Relaxed structures from a DFT study of the reaction Al* + TaCl5(g) → [1 Ta in Al's place, with 2 Cl adsorbed]* + AlCl3(g) at a top Al atom (originally bonded to 3 O) on bare amorphous Al2O3

They can include metastable forms and reference structures, such as a clean host or a free molecule. Learned potentials proposed many of the starting structures, and made any amorphous part.

A slab (Al35Cl2H6O57Ta), relaxed in r2SCAN+rVV10 with the first 52 atoms held:
101
Lattice="10.3634 0 0 -0.0736 10.699 0 0 0 30" pbc="T T F"
H 0.559 4.656 6
H 9.607 0.713 6.199
H 5.632 10.403 6.731
O 0.467 5.129 6.829
O 9.748 10.666 6.761
H 9.216 6.821 7.071
O 5.081 10.394 7.52
H 5.85 3.325 7.611
H 1.074 0.032 7.696
O 8.667 6.339 7.703
O 9.895 2.857 7.856
O 7.309 9.059 7.923
O 7.394 1.112 8.008
O 5.21 2.731 8.013
O 2.407 3.369 8.13
Al 9.449 4.684 8.081
Al 1.776 5.05 8.104
O 2.843 6.349 8.106
Al 8.641 10.293 8.097
O 1.708 0.529 8.281
Al 1.059 2.227 8.485
Al 5.694 1.061 8.626
O 7.882 4.029 8.639
O 9.609 8.793 8.656
Al 8.473 2.212 8.85
Al 5.698 9.097 8.78
Al 8.071 7.672 8.858
O 3.776 9.044 9.201
Al 3.864 3.176 9.336
O 0.419 4.942 9.326
O 9.387 0.712 9.424
Al 3.141 7.388 9.432
O 4.031 1.361 9.509
O 6.329 7.542 9.528
Al 2.936 10.63 9.5
O 5.972 10.427 9.972
Al 6.879 4.149 10.114
O 0.801 2.328 10.245
O 5.134 4.168 10.174
Al 10.305 8.272 10.16
O 1.593 7.613 10.329
O 9.011 7.104 10.36
O 7.605 2.534 10.503
O 2.728 4.054 10.619
Al 0.226 0.58 10.739
O 4.096 6.629 10.674
Al 0.954 4.024 10.781
O 1.936 10.629 10.955
O 7.274 5.504 11.122
Al 5.875 6.843 11.183
O 9.971 9.604 11.252
Al 4.009 4.947 11.604
Al 5.852 10.145 11.693
Al 8.939 6.032 11.754
Al 8.109 1.87 12.036
O 10.121 4.615 11.974
Al 1.851 7.186 12.05
O 9.786 1.367 12.161
O 6.246 8.414 12.151
O 7.236 0.393 12.466
O 0.13 7.326 12.505
O 2.454 5.617 12.591
O 5.197 5.959 12.646
O 4.358 10.517 12.618
Al 2.46 10.369 12.696
O 4.553 3.478 12.759
Al 10.059 8.989 12.896
O 2.572 8.482 12.997
O 2.224 1.423 13.33
O 7.59 2.782 13.512
O 8.519 5.853 13.471
O 0.78 10.191 13.563
Al 0.381 1.265 13.7
O 8.522 9.02 13.743
Al 3.432 2.566 13.829
Al 9.833 4.581 13.82
Al 6.873 8.384 13.818
Al 5.901 3.188 13.956
Al 7.865 10.649 14.093
O -0.01 2.941 14.229
Al 2.445 5.304 14.319
Al 4.846 0.008 14.41
Al 5.124 6.052 14.359
O 4.912 1.765 14.539
O 6.342 9.919 14.619
O 0.742 5.556 14.736
O 9.198 0.893 14.757
Al 2.745 8.323 14.788
O 2.932 3.811 14.884
O 6.097 4.67 14.914
O 3.509 6.642 14.91
O 6.442 7.097 14.851
Al 7.67 5.715 15.048
Al 8.729 2.626 15.104
O 3.536 9.785 15.14
O 8.822 4.402 15.435
O 1.214 8.038 15.715
O 8.754 6.957 16.037
Ta 0.145 6.623 16.177
Cl 7.284 2.064 16.634
Cl 0.751 5.83 18.217

A slab (Al35Cl2H6O57Ta), relaxed in r2SCAN+rVV10 with the first 52 atoms held:
101
Lattice="10.3634 0 0 -0.0736 10.699 0 0 0 30" pbc="T T F"
H 0.559 4.656 6
H 9.607 0.713 6.199
H 5.632 10.403 6.731
O 0.467 5.129 6.829
O 9.748 10.666 6.761
H 9.216 6.821 7.071
O 5.081 10.394 7.52
H 5.85 3.325 7.611
H 1.074 0.032 7.696
O 8.667 6.339 7.703
O 9.895 2.857 7.856
O 7.309 9.059 7.923
O 7.394 1.112 8.008
O 5.21 2.731 8.013
O 2.407 3.369 8.13
Al 9.449 4.684 8.081
Al 1.776 5.05 8.104
O 2.843 6.349 8.106
Al 8.641 10.293 8.097
O 1.708 0.529 8.281
Al 1.059 2.227 8.485
Al 5.694 1.061 8.626
O 7.882 4.029 8.639
O 9.609 8.793 8.656
Al 8.473 2.212 8.85
Al 5.698 9.097 8.78
Al 8.071 7.672 8.858
O 3.776 9.044 9.201
Al 3.864 3.176 9.336
O 0.419 4.942 9.326
O 9.387 0.712 9.424
Al 3.141 7.388 9.432
O 4.031 1.361 9.509
O 6.329 7.542 9.528
Al 2.936 10.63 9.5
O 5.972 10.427 9.972
Al 6.879 4.149 10.114
O 0.801 2.328 10.245
O 5.134 4.168 10.174
Al 10.305 8.272 10.16
O 1.593 7.613 10.329
O 9.011 7.104 10.36
O 7.605 2.534 10.503
O 2.728 4.054 10.619
Al 0.226 0.58 10.739
O 4.096 6.629 10.674
Al 0.954 4.024 10.781
O 1.936 10.629 10.955
O 7.274 5.504 11.122
Al 5.875 6.843 11.183
O 9.971 9.604 11.252
Al 4.009 4.947 11.604
Al 5.905 10.138 11.694
Al 8.954 6.037 11.782
O 9.993 4.499 11.912
Al 8.136 1.847 11.973
Al 1.827 7.167 12.057
O 9.81 1.366 12.19
O 6.306 8.418 12.176
O 7.256 0.428 12.515
O 0.095 7.312 12.512
O 2.389 5.597 12.631
O 4.407 10.518 12.587
O 4.606 3.468 12.674
O 5.18 5.968 12.652
Al 2.511 10.372 12.688
Al 10.088 9.001 12.912
O 2.548 8.499 12.956
O 7.691 3.058 13.169
O 2.333 1.432 13.323
O 8.486 5.756 13.497
Al 9.245 4.099 13.594
O 0.788 10.247 13.56
Al 0.498 1.308 13.65
Al 3.552 2.587 13.812
Al 6.018 3.278 13.788
O 8.57 9.077 13.801
Al 6.919 8.396 13.865
Al 7.978 0.01 14.148
O 0.158 2.953 14.238
Al 4.905 0.038 14.364
Al 2.383 5.284 14.386
Al 5.117 6.057 14.373
O 5.104 1.801 14.469
Al 2.759 8.349 14.748
O 6.385 9.943 14.66
O 9.079 1.05 14.935
O 3.09 3.841 14.859
O 6.095 4.658 14.896
O 3.498 6.673 14.895
O 6.47 7.084 14.862
O 3.553 9.833 15.048
O 0.816 5.477 15.143
Al 7.693 5.647 15.108
O 8.624 4.101 15.402
O 1.181 8.177 15.583
Al 9.503 2.623 15.705
O 8.779 6.754 16.104
Ta 0.227 6.759 16.28
Cl 10.329 2.367 17.61
Cl 0.89 6.316 18.413

A slab (Al35Cl2H6O57Ta), relaxed in r2SCAN+rVV10 with the first 52 atoms held:
101
Lattice="10.3634 0 0 -0.0736 10.699 0 0 0 30" pbc="T T F"
H 0.559 4.656 6
H 9.607 0.713 6.199
H 5.632 10.403 6.731
O 0.467 5.129 6.829
O 9.748 10.666 6.761
H 9.216 6.821 7.071
O 5.081 10.394 7.52
H 5.85 3.325 7.611
H 1.074 0.032 7.696
O 8.667 6.339 7.703
O 9.895 2.857 7.856
O 7.309 9.059 7.923
O 7.394 1.112 8.008
O 5.21 2.731 8.013
O 2.407 3.369 8.13
Al 9.449 4.684 8.081
Al 1.776 5.05 8.104
O 2.843 6.349 8.106
Al 8.641 10.293 8.097
O 1.708 0.529 8.281
Al 1.059 2.227 8.485
Al 5.694 1.061 8.626
O 7.882 4.029 8.639
O 9.609 8.793 8.656
Al 8.473 2.212 8.85
Al 5.698 9.097 8.78
Al 8.071 7.672 8.858
O 3.776 9.044 9.201
Al 3.864 3.176 9.336
O 0.419 4.942 9.326
O 9.387 0.712 9.424
Al 3.141 7.388 9.432
O 4.031 1.361 9.509
O 6.329 7.542 9.528
Al 2.936 10.63 9.5
O 5.972 10.427 9.972
Al 6.879 4.149 10.114
O 0.801 2.328 10.245
O 5.134 4.168 10.174
Al 10.305 8.272 10.16
O 1.593 7.613 10.329
O 9.011 7.104 10.36
O 7.605 2.534 10.503
O 2.728 4.054 10.619
Al 0.226 0.58 10.739
O 4.096 6.629 10.674
Al 0.954 4.024 10.781
O 1.936 10.629 10.955
O 7.274 5.504 11.122
Al 5.875 6.843 11.183
O 9.971 9.604 11.252
Al 4.009 4.947 11.604
Al 5.896 10.146 11.693
Al 8.936 6.024 11.774
Al 8.124 1.905 12.024
O 10.087 4.558 11.977
Al 1.834 7.181 12.048
O 9.807 1.375 12.194
O 6.285 8.416 12.172
O 7.265 0.416 12.478
O 0.109 7.323 12.51
O 2.425 5.613 12.589
O 4.392 10.515 12.6
O 4.533 3.486 12.723
O 5.19 5.96 12.652
Al 2.494 10.37 12.686
Al 10.065 8.997 12.904
O 2.558 8.496 12.969
O 2.298 1.409 13.339
O 7.592 2.996 13.257
O 8.508 5.8 13.503
O 0.777 10.215 13.575
Al 0.453 1.276 13.675
Al 5.965 3.252 13.809
Al 9.664 4.394 13.788
O 8.548 9.064 13.789
Al 3.489 2.579 13.851
Al 6.898 8.396 13.857
Al 7.955 0.006 14.101
O 0.195 2.918 14.319
Al 2.387 5.281 14.316
Al 4.873 0.03 14.38
Al 5.101 6.05 14.37
O 5.023 1.794 14.512
O 6.368 9.949 14.645
O 0.663 5.475 14.75
Al 2.745 8.333 14.757
O 9.087 1.014 14.886
O 2.98 3.829 14.893
O 6.068 4.65 14.92
O 3.47 6.642 14.895
O 6.445 7.082 14.854
Al 7.648 5.635 15.068
O 3.552 9.796 15.092
O 8.726 4.206 15.44
O 1.174 8.067 15.611
Al 9.402 2.592 15.672
Ta 0.166 6.626 16.14
O 8.741 6.81 16.076
Cl 9.989 2.255 17.66
Cl 0.904 5.878 18.148

A slab (Al35Cl2H6O57Ta), relaxed in r2SCAN+rVV10 with the first 52 atoms held:
101
Lattice="10.3634 0 0 -0.0736 10.699 0 0 0 30" pbc="T T F"
H 0.559 4.656 6
H 9.607 0.713 6.199
H 5.632 10.403 6.731
O 0.467 5.129 6.829
O 9.748 10.666 6.761
H 9.216 6.821 7.071
O 5.081 10.394 7.52
H 5.85 3.325 7.611
H 1.074 0.032 7.696
O 8.667 6.339 7.703
O 9.895 2.857 7.856
O 7.309 9.059 7.923
O 7.394 1.112 8.008
O 5.21 2.731 8.013
O 2.407 3.369 8.13
Al 9.449 4.684 8.081
Al 1.776 5.05 8.104
O 2.843 6.349 8.106
Al 8.641 10.293 8.097
O 1.708 0.529 8.281
Al 1.059 2.227 8.485
Al 5.694 1.061 8.626
O 7.882 4.029 8.639
O 9.609 8.793 8.656
Al 8.473 2.212 8.85
Al 5.698 9.097 8.78
Al 8.071 7.672 8.858
O 3.776 9.044 9.201
Al 3.864 3.176 9.336
O 0.419 4.942 9.326
O 9.387 0.712 9.424
Al 3.141 7.388 9.432
O 4.031 1.361 9.509
O 6.329 7.542 9.528
Al 2.936 10.63 9.5
O 5.972 10.427 9.972
Al 6.879 4.149 10.114
O 0.801 2.328 10.245
O 5.134 4.168 10.174
Al 10.305 8.272 10.16
O 1.593 7.613 10.329
O 9.011 7.104 10.36
O 7.605 2.534 10.503
O 2.728 4.054 10.619
Al 0.226 0.58 10.739
O 4.096 6.629 10.674
Al 0.954 4.024 10.781
O 1.936 10.629 10.955
O 7.274 5.504 11.122
Al 5.875 6.843 11.183
O 9.971 9.604 11.252
Al 4.009 4.947 11.604
Al 5.872 10.112 11.679
Al 8.95 6.029 11.763
Al 8.107 1.82 11.983
O 10.159 4.648 11.984
Al 1.853 7.169 12.053
O 9.783 1.354 12.181
O 6.266 8.397 12.165
O 7.271 0.347 12.436
O 0.128 7.327 12.482
O 2.471 5.626 12.643
O 5.214 5.94 12.644
O 4.394 10.544 12.578
O 4.553 3.454 12.697
Al 2.5 10.368 12.69
O 2.576 8.51 12.941
Al 10.1 8.983 12.91
O 2.289 1.446 13.307
O 7.562 2.748 13.433
O 8.533 5.831 13.486
Al 0.492 1.311 13.636
O 0.776 10.248 13.558
Al 3.463 2.609 13.839
Al 5.898 3.238 13.849
Al 6.903 8.354 13.835
O 8.556 9.013 13.763
Al 9.956 4.726 13.885
O 0.057 2.976 14.122
Al 7.881 10.621 14.061
Al 4.878 0.041 14.357
Al 2.394 5.376 14.421
Al 5.127 6.044 14.363
O 4.987 1.801 14.532
O 6.356 9.918 14.607
Al 2.779 8.351 14.738
Al 8.803 2.668 14.797
O 9.037 0.958 14.887
O 2.997 3.872 14.869
O 6.095 4.64 14.896
O 0.729 5.666 14.852
O 3.552 6.696 14.908
O 6.466 7.07 14.862
O 3.522 9.859 15.036
Al 7.698 5.676 15.073
O 8.704 4.238 15.425
O 1.237 8.12 15.538
O 8.816 6.747 16.047
Ta 0.203 6.912 16.488
Cl 1.237 5.284 17.761
Cl 10.258 8.316 18.305
